Relaxed point defects in Sr12Al14O33 (I-4)

Each is one defect in a periodic cell, named by the atoms that it adds and removes. Nearby atoms may have rearranged, and its site needn't be the most stable one. Unless it was free, the lattice is the bulk crystal's, which may come from another functional.

Cd in place of one Al atom (Al13CdO33Sr12, charge +1), loosely relaxed in r2SCAN:
59
Lattice="6.1724 -6.1724 6.1325 6.1724 6.1724 6.1325 -6.1724 -6.1724 6.1325" pbc="T T T"
O 2.405 -0.421 3.44
O -1.126 -1.843 3.77
Al 3.175 -1.426 4.673
Sr 3.059 1.89 4.697
Cd 0.194 -2.799 4.978
O 5.329 2.433 5.538
O 2.213 -2.557 5.551
O 3.756 -0.25 5.832
Al 6.136 -6.067 6.169
Sr -0.027 -6.14 6.393
O 2.254 -5.43 6.779
O -0.425 -3.819 6.79
O -2.344 -6.928 6.968
O 4.878 -6.66 7.221
O -4.926 -5.541 7.246
O 2.583 1.823 7.201
Al 3.283 0.216 7.477
Sr 7.501 -3.062 7.646
Al 3.249 -6.354 7.827
Sr 1.765 -3.224 7.822
Al -1.588 -3.082 7.827
Sr 4.931 3.102 7.862
Al -3.349 -5.938 7.973
O 7.457 -0.62 8.115
O 2.568 -7.933 8.225
O 4.876 0.545 8.169
O -2.72 -4.32 8.363
O 2.309 -0.82 8.462
O -0.602 -2.403 9.109
Al 6.174 -0.056 9.145
O 7.224 2.138 9.09
Sr 6.058 -5.964 9.403
O 3.46 -5.507 9.382
O 6.96 -3.753 9.959
O -1.772 -8.631 10.086
O 6.786 1.199 10.225
O 5.582 -1.204 10.325
O 1.726 -3.458 10.361
Al -0.238 -9.36 10.555
Sr 2.91 -7.791 10.721
Al 0.132 -2.746 10.667
Sr 9.219 1.482 10.71
Al 3.031 -4.544 10.774
Sr 3.055 -1.251 10.789
Al 5.944 -2.812 10.968
O -0.596 -10.951 11.249
O 0.576 -1.132 11.235
O 4.335 -3.488 11.274
O 0.697 -8.341 11.577
O 2.566 -5.661 12.041
Sr 0.023 -6.004 12.107
O 6.587 -2.523 12.583
O 3.546 -8.009 13.243
Al 2.911 -6.387 13.634
Sr 4.34 -3.079 13.824
Al 7.693 -3.055 13.839
O 3.95 -5.412 14.599
Sr 6.208 -6.12 15.148
O 6.637 -3.602 15.12

Cd in place of one Al atom (Al13CdO33Sr12, atomic moments summing to 0.8 μB), loosely relaxed in r2SCAN:
59
Lattice="6.1724 -6.1724 6.1325 6.1724 6.1724 6.1325 -6.1724 -6.1724 6.1325" pbc="T T T"
O 2.504 -0.506 3.405
O -0.969 -2.117 3.498
Al 3.269 -1.512 4.645
Sr 3.04 1.75 4.627
Cd 0.335 -3.128 4.703
O 2.355 -2.783 5.357
O 5.362 2.255 5.354
O 3.734 -0.351 5.878
Al 6.146 -6.134 6.132
O 0.058 -0.334 6.089
Sr -0.038 -6.114 6.313
O -0.534 -3.773 6.612
O 2.158 -5.361 7.007
O 4.746 -6.616 7.065
O 2.631 1.858 7.103
O -4.963 -5.639 7.278
Al 3.328 0.262 7.493
Sr 4.796 3.176 7.548
Sr 7.471 -3.119 7.634
Sr 1.65 -3.045 7.646
Al -1.612 -3.099 7.764
Al 3.224 -6.342 7.917
Al -3.35 -5.993 7.93
O 7.348 -0.643 8.005
O 2.574 -7.958 8.242
O 4.926 0.67 8.152
O -2.734 -4.357 8.296
O 2.356 -0.752 8.492
O -0.56 -2.46 9.013
Al 6.177 -0.042 9.171
O 3.622 -5.661 9.499
Sr 6.145 -6.117 9.634
O 6.964 -3.794 9.939
O -1.524 -8.505 10.078
O 1.776 -3.524 10.202
O 5.486 -1.297 10.196
O 6.984 0.977 10.298
Al -0.085 -9.437 10.469
Al 0.171 -2.852 10.558
Sr 3.199 -7.881 10.794
Al 3.056 -4.592 10.758
Sr 3.026 -1.304 10.763
Al 5.92 -2.845 10.921
Sr 9.341 1.198 10.91
O -0.48 -11.01 11.172
O 4.315 -3.504 11.301
O 0.54 -1.279 11.265
O 0.95 -8.493 11.472
Sr 0.02 -6.202 11.976
O 2.514 -5.674 12.025
O 6.622 -2.485 12.509
O 3.824 -0.793 13.049
O 3.507 -7.984 13.323
Al 2.824 -6.371 13.631
Sr 4.409 -3.086 13.824
Al 7.705 -3.055 13.77
O 3.767 -5.346 14.648
Sr 6.137 -6.181 14.78
O 6.641 -3.702 14.984

Co in place of one Al atom (Al13CoO33Sr12, atomic moments summing to 3.8 μB), loosely relaxed in r2SCAN:
59
Lattice="6.1724 -6.1724 6.1325 6.1724 6.1724 6.1325 -6.1724 -6.1724 6.1325" pbc="T T T"
O 2.566 -0.484 3.37
O -0.804 -2.402 3.582
Sr 0.005 0.002 3.552
Al 3.189 -1.538 4.635
Sr 3.029 1.724 4.621
Co 0.196 -2.817 4.977
O 2.084 -2.739 5.221
O -0.04 -0.984 5.828
O 3.707 -0.426 5.887
Al 6.164 -6.169 6.175
Sr 0.003 -6.073 6.27
O -0.549 -3.71 6.511
O -2.293 -6.92 6.882
O 2.267 -5.351 6.967
O 2.612 1.832 7.098
O 4.855 -6.698 7.221
O -4.904 -5.616 7.258
Al 3.322 0.239 7.486
Sr 4.855 3.127 7.521
Sr 1.709 -3.035 7.649
Al -1.59 -3.054 7.744
Sr 7.457 -3.107 7.654
Al 3.277 -6.359 7.928
Al -3.298 -5.958 7.9
O 7.349 -0.584 8.065
Sr -0.045 -0.055 8.085
O 4.915 0.643 8.121
O 2.62 -7.983 8.264
O -2.671 -4.338 8.292
O 2.337 -0.771 8.473
O -0.481 -2.435 8.96
Al 6.167 0.049 9.215
O 3.658 -5.708 9.532
O 6.948 -3.825 9.953
O -1.647 -8.683 10.174
O 1.805 -3.537 10.167
O 5.529 -1.267 10.226
O 6.852 1.181 10.324
Al -0.105 -9.512 10.503
Al 0.193 -2.863 10.536
Sr 3.017 -1.287 10.747
Sr 3.284 -7.89 10.85
Al 3.071 -4.605 10.761
Sr 9.27 1.304 10.764
Al 5.931 -2.837 10.936
O -0.534 -11.019 11.297
O 4.325 -3.508 11.327
O 0.951 -8.502 11.443
O -0.816 -3.957 11.417
O 0.566 -1.379 11.399
Sr 0.006 -6.226 11.988
O 2.483 -5.689 12.011
O 6.638 -2.481 12.532
O 3.45 -7.981 13.38
Al 2.799 -6.348 13.63
Al 7.716 -3.061 13.803
Sr 4.406 -3.004 13.844
O 3.802 -5.303 14.562
O 6.612 -3.724 14.989

Co in place of one Al atom (Al13CoO33Sr12, charge +2, atomic moments summing to 3.7 μB), loosely relaxed in r2SCAN:
59
Lattice="6.1724 -6.1724 6.1325 6.1724 6.1724 6.1325 -6.1724 -6.1724 6.1325" pbc="T T T"
O 2.512 -0.464 3.368
O -0.857 -2.512 3.574
Al 3.156 -1.532 4.602
Sr 3.024 1.735 4.606
Co 0.154 -2.984 4.895
O 2.024 -2.78 5.126
O 0.021 -1.442 5.628
O 3.652 -0.461 5.898
Al 6.175 -6.155 6.147
Sr 0.012 -6.145 6.389
O -0.571 -3.768 6.457
O -2.284 -6.949 6.913
O 2.288 -5.326 6.926
O 2.627 1.839 7.092
O 4.888 -6.679 7.22
O -4.903 -5.609 7.231
Al 3.299 0.24 7.495
Sr 4.798 3.128 7.463
Sr 1.732 -3.002 7.634
Al -1.595 -3.056 7.712
Sr 7.484 -3.052 7.701
Al 3.282 -6.337 7.9
Al -3.295 -5.958 7.894
O 4.913 0.642 8.116
O 2.629 -7.96 8.216
O 7.449 -0.45 8.198
O -2.666 -4.335 8.266
O 2.329 -0.756 8.509
O -0.455 -2.487 8.908
Sr 0.016 0.017 8.915
Al 6.155 0.134 9.242
Sr 6.16 -6.151 9.506
O 3.665 -5.727 9.522
O 6.928 -3.85 9.938
O -1.72 -8.73 10.171
O 1.819 -3.534 10.158
O 5.633 -1.178 10.305
O 6.683 1.435 10.362
Al -0.148 -9.447 10.535
Al 0.204 -2.891 10.499
Al 3.091 -4.599 10.743
Sr 9.266 1.293 10.748
Sr 3.116 -7.912 10.768
Sr 3.077 -1.304 10.768
Al 5.958 -2.823 10.93
O -0.522 -11.058 11.186
O 0.519 -1.295 11.224
O 4.341 -3.48 11.278
O -0.815 -3.934 11.42
O 0.852 -8.453 11.535
O 2.526 -5.674 12.018
Sr 0.011 -6.17 12.058
O 6.643 -2.503 12.535
O 3.486 -7.973 13.29
Al 2.882 -6.331 13.629
Sr 4.442 -3.069 13.812
Al 7.726 -3.064 13.797
O 3.907 -5.347 14.603
O 6.667 -3.643 15.06

Co in place of one Al atom (Al13CoO33Sr12, charge -2, atomic moments summing to 2.5 μB), loosely relaxed in r2SCAN:
59
Lattice="6.1724 -6.1724 6.1325 6.1724 6.1724 6.1325 -6.1724 -6.1724 6.1325" pbc="T T T"
O 2.526 -0.451 3.428
O -0.816 -2.137 3.725
Al 3.15 -1.555 4.648
Sr 2.897 1.769 4.7
Co 0.095 -3.355 4.762
O 2.015 -2.677 5.299
O 5.267 2.347 5.383
O 3.732 -0.411 5.858
Sr -0.004 -6.184 6.235
Al 6.179 -6.164 6.188
O -0.413 -3.793 6.676
O 2.286 -5.44 6.906
O -2.286 -6.978 6.984
O 4.868 -6.744 7.203
O 2.713 1.817 7.227
O -4.898 -5.654 7.292
Sr 7.488 -3.162 7.528
Al 3.372 0.184 7.49
Sr 1.711 -3.191 7.673
Sr 4.883 3.088 7.744
Al -1.557 -3.111 7.768
Al 3.294 -6.399 7.906
Al -3.294 -5.971 7.953
O 7.409 -0.699 8.032
O 4.986 0.494 8.123
O 2.631 -8.006 8.283
O -2.681 -4.337 8.338
O 2.325 -0.855 8.381
O -0.536 -2.358 8.987
Al 6.205 -0.189 9.227
O 3.601 -5.663 9.491
Sr 6.173 -6.082 9.692
O 6.984 -3.711 9.753
O -1.737 -8.739 10.108
O 1.65 -3.637 10.186
O 6.935 1.014 10.245
O 5.563 -1.412 10.299
Al -0.166 -9.476 10.503
Al 0.124 -2.799 10.561
Sr 3.082 -1.214 10.741
Sr 3.172 -7.946 10.756
Al 3.011 -4.594 10.757
Sr 9.28 1.355 10.795
Al 5.959 -3.233 11.1
O 4.139 -3.379 11.28
O -0.536 -10.943 11.4
O 0.818 -8.371 11.4
O 0.605 -1.309 11.351
Sr 0.015 -6.114 12.002
O 2.498 -5.704 12.022
O 6.146 -4.997 11.954
O 6.712 -2.438 12.565
O 3.594 -7.986 13.252
Al 2.845 -6.41 13.614
Sr 4.445 -3.125 13.752
Al 7.734 -3.102 13.823
Sr 6.183 -6.103 14.135
O 3.807 -5.381 14.606
O 6.619 -3.732 15.03

Co in place of one Al atom (Al13CoO33Sr12, charge -1, atomic moments summing to 2.9 μB), loosely relaxed in r2SCAN:
59
Lattice="6.1724 -6.1724 6.1325 6.1724 6.1724 6.1325 -6.1724 -6.1724 6.1325" pbc="T T T"
O 2.601 -0.482 3.406
O -0.682 -2.302 3.453
Sr 0.079 -0.023 3.825
Al 3.261 -1.548 4.641
Sr 3.096 1.738 4.597
Co 0.301 -3.253 4.717
O 2.185 -2.777 5.183
O 3.713 -0.421 5.915
O -0.397 -0.538 6.038
Sr -0.086 -6.066 6.319
O -0.662 -3.686 6.42
O 4.629 -6.635 6.922
O 2.114 -5.302 7.089
O 2.644 1.887 7.053
O -4.99 -5.68 7.296
Sr 1.579 -2.929 7.525
Al 3.31 0.287 7.492
Sr 4.854 3.202 7.492
Sr 7.448 -3.136 7.647
Al -1.627 -3.084 7.729
Al 3.216 -6.331 7.943
Al -3.365 -6.008 7.905
O 7.29 -0.603 7.999
O -2.705 -4.39 8.245
O 4.887 0.688 8.17
O 2.614 -7.963 8.292
O 2.306 -0.719 8.47
O -0.514 -2.517 8.97
Al 6.147 0.003 9.185
O 3.736 -5.699 9.514
O 7.015 -3.773 9.983
O 1.84 -3.542 10.128
O -1.485 -8.553 10.183
O 5.497 -1.279 10.215
O 6.93 1.042 10.326
Al 0.007 -9.48 10.472
Al 0.221 -2.918 10.523
Al 3.108 -4.615 10.744
Sr 3.011 -1.322 10.709
Al 5.948 -2.827 10.949
Sr 9.347 1.204 10.928
Sr 3.591 -7.884 10.979
O -0.439 -11.012 11.212
O 4.337 -3.492 11.32
O 1.105 -8.543 11.43
O -0.755 -4.023 11.421
O 0.548 -1.408 11.377
Sr 0.043 -6.302 11.917
O 2.497 -5.663 12.021
Al 12.301 -0.01 12.266
O 6.63 -2.417 12.541
O 3.799 -0.807 13.011
O 3.392 -7.992 13.502
Al 2.774 -6.338 13.646
Sr 4.4 -3.055 13.846
Al 7.732 -3.029 13.782
Sr 6.048 -6.198 14.409
O 3.69 -5.287 14.669
O 6.626 -3.721 14.945

Co in place of one Al atom (Al13CoO33Sr12, charge +1, atomic moments summing to 2.9 μB), loosely relaxed in r2SCAN:
59
Lattice="6.1724 -6.1724 6.1325 6.1724 6.1724 6.1325 -6.1724 -6.1724 6.1325" pbc="T T T"
O 2.551 -0.464 3.354
Sr 0.016 -0.044 3.445
O -0.828 -2.489 3.518
Al 3.158 -1.529 4.612
Sr 3.057 1.728 4.597
Co 0.144 -2.94 4.896
O 2.014 -2.732 5.152
O -0.125 -1.332 5.644
O 3.668 -0.44 5.888
Al 6.172 -6.156 6.146
Sr 0.017 -6.108 6.329
O -0.565 -3.755 6.466
O -2.28 -6.938 6.894
O 2.284 -5.329 6.955
O 2.623 1.843 7.09
O 4.876 -6.689 7.199
O -4.897 -5.609 7.217
Al 3.297 0.242 7.485
Sr 4.802 3.129 7.47
Sr 1.689 -3.002 7.6
Sr 7.466 -3.069 7.695
Al -1.589 -3.049 7.701
Al 3.29 -6.345 7.914
Al -3.291 -5.95 7.88
O 4.902 0.631 8.12
O 2.627 -7.964 8.237
O 7.409 -0.484 8.153
O -2.669 -4.33 8.265
O 2.313 -0.751 8.494
O -0.476 -2.489 8.935
Al 6.158 0.12 9.242
O 3.681 -5.723 9.529
O 6.948 -3.864 9.963
O -1.694 -8.705 10.177
O 1.829 -3.531 10.151
O 5.607 -1.224 10.264
O 6.738 1.349 10.353
Al -0.13 -9.457 10.526
Al 0.214 -2.89 10.509
Al 3.092 -4.604 10.745
Sr 3.257 -7.911 10.835
Sr 3.074 -1.301 10.756
Sr 9.236 1.336 10.777
Al 5.958 -2.836 10.934
O -0.523 -11.06 11.181
O 0.533 -1.302 11.235
O 4.342 -3.492 11.293
O -0.784 -3.953 11.428
O 0.902 -8.475 11.506
Sr 0.016 -6.205 12.049
O 2.529 -5.673 12.022
O 6.644 -2.494 12.535
O 3.438 -7.981 13.362
Al 2.853 -6.332 13.639
Al 7.725 -3.056 13.801
Sr 4.434 -3.04 13.821
O 3.866 -5.328 14.607
Sr 6.155 -6.17 15.014
O 6.645 -3.661 15.035
